Relaxed structures from a DFT study of TiI2 adsorbed on Si/Ti-terminated C54-TiSi2(131) (axes a < b < c)

They can include metastable forms and reference structures, such as a clean host or a free molecule. Learned potentials proposed many of the starting structures, and made any amorphous part.

A slab (I2Si48Ti25), relaxed in rev-vdW-DF2 with the first 36 atoms held:
75
Lattice="11.2998 0 0 -0.3276 9.7828 0 0 0 22.5" pbc="T T F"
Ti 2.534 0.134 6.02
Si -0.004 1.211 6
Si 8.731 2.317 6.04
Ti 6.192 3.394 6.02
Si 3.653 4.472 6
Si 1.088 5.578 6.04
Ti 9.849 6.655 6.02
Si 7.311 7.733 6
Si 4.746 8.839 6.04
Si 6.667 0.95 6.576
Si 4.103 2.057 6.615
Ti 1.564 3.134 6.596
Si 10.325 4.211 6.576
Si 7.76 5.317 6.615
Ti 5.221 6.395 6.596
Si 2.682 7.472 6.576
Si 0.117 8.578 6.615
Ti 8.879 9.656 6.596
Si 4.083 0.167 8.302
Si 1.518 1.274 8.342
Ti 10.279 2.351 8.322
Si 7.74 3.428 8.302
Si 5.175 4.535 8.342
Ti 2.636 5.612 8.322
Si 0.098 6.689 8.302
Si 8.832 7.796 8.342
Ti 6.294 8.873 8.322
Si 8.189 1.013 8.918
Ti 5.651 2.09 8.898
Si 3.112 3.168 8.878
Si 0.547 4.274 8.918
Ti 9.308 5.351 8.898
Si 6.769 6.428 8.878
Si 4.204 7.535 8.918
Ti 1.666 8.612 8.898
Si 10.427 9.69 8.878
Si 0.52 2.377 10.612
Si 4.162 5.658 10.62
Si 7.835 8.902 10.623
Si 5.596 0.266 10.689
Ti 3.047 1.329 10.675
Si 9.272 3.503 10.651
Ti 6.699 4.601 10.704
Si 1.604 6.781 10.682
Ti 10.368 7.852 10.669
Ti 9.734 1.036 11.196
Si 7.233 2.161 11.206
Ti 2.079 4.3 11.178
Si 10.876 5.398 11.185
Ti 5.749 7.565 11.222
Si 3.242 8.669 11.175
Si 4.606 3.261 11.278
Si 8.29 6.507 11.31
Si 0.624 9.781 11.279
Ti 7.128 0.288 12.894
Si 4.674 1.296 12.917
Ti 10.798 3.514 12.872
Ti 3.132 6.804 12.889
Si 0.693 7.8 12.88
Si 1.974 2.47 12.96
Si 8.364 4.511 12.956
Si 5.632 5.762 13.033
Si 9.297 8.996 12.985
Si 3.554 4.33 13.439
Ti 2.542 0.002 13.453
Si 11.263 1.038 13.488
Si 8.793 2.066 13.535
Ti 6.186 3.312 13.527
Si 1.111 5.338 13.498
Ti 9.857 6.501 13.533
Si 4.712 8.655 13.489
Si 7.254 7.642 13.573
Ti 7.445 5.593 15.055
I 6.12 3.587 16.319
I 9.651 6.551 16.323

A slab (I2Si48Ti25), relaxed in rev-vdW-DF2 with the first 36 atoms held:
75
Lattice="11.2998 0 0 -0.3276 9.7828 0 0 0 22.5" pbc="T T F"
Ti 2.534 0.134 6.02
Si -0.004 1.211 6
Si 8.731 2.317 6.04
Ti 6.192 3.394 6.02
Si 3.653 4.472 6
Si 1.088 5.578 6.04
Ti 9.849 6.655 6.02
Si 7.311 7.733 6
Si 4.746 8.839 6.04
Si 6.667 0.95 6.576
Si 4.103 2.057 6.615
Ti 1.564 3.134 6.596
Si 10.325 4.211 6.576
Si 7.76 5.317 6.615
Ti 5.221 6.395 6.596
Si 2.682 7.472 6.576
Si 0.117 8.578 6.615
Ti 8.879 9.656 6.596
Si 4.083 0.167 8.302
Si 1.518 1.274 8.342
Ti 10.279 2.351 8.322
Si 7.74 3.428 8.302
Si 5.175 4.535 8.342
Ti 2.636 5.612 8.322
Si 0.098 6.689 8.302
Si 8.832 7.796 8.342
Ti 6.294 8.873 8.322
Si 8.189 1.013 8.918
Ti 5.651 2.09 8.898
Si 3.112 3.168 8.878
Si 0.547 4.274 8.918
Ti 9.308 5.351 8.898
Si 6.769 6.428 8.878
Si 4.204 7.535 8.918
Ti 1.666 8.612 8.898
Si 10.427 9.69 8.878
Si 0.522 2.402 10.619
Si 4.181 5.635 10.622
Si 7.835 8.915 10.627
Si 5.598 0.258 10.687
Ti 3.052 1.33 10.678
Si 9.252 3.526 10.686
Ti 6.708 4.589 10.676
Si 1.629 6.762 10.656
Ti 10.359 7.857 10.682
Ti 9.731 1.058 11.176
Si 7.23 2.145 11.178
Si 10.876 5.414 11.204
Ti 5.757 7.559 11.174
Si 3.239 8.67 11.19
Si 0.961 0.021 11.278
Si 4.621 3.244 11.281
Ti 2.089 4.302 11.265
Si 8.266 6.519 11.303
Si 0.65 7.845 12.799
Ti 7.123 0.278 12.884
Si 4.675 1.244 12.937
Ti 10.793 3.522 12.875
Si 8.341 4.543 12.93
Ti 3.141 6.771 12.873
Si 1.97 2.416 13.005
Si 5.642 5.747 12.977
Si 9.263 9.02 12.952
Ti 6.219 3.245 13.449
Si 11.18 1.053 13.492
Si 8.749 2.101 13.521
Si 3.715 4.257 13.457
Si 1.177 5.285 13.544
Ti 9.858 6.556 13.519
Si 7.251 7.581 13.485
Si 4.786 8.561 13.494
Ti 2.216 9.726 13.53
Ti 1.174 7.222 15.092
I 10.03 6.889 16.264
I 2.138 9.478 16.315
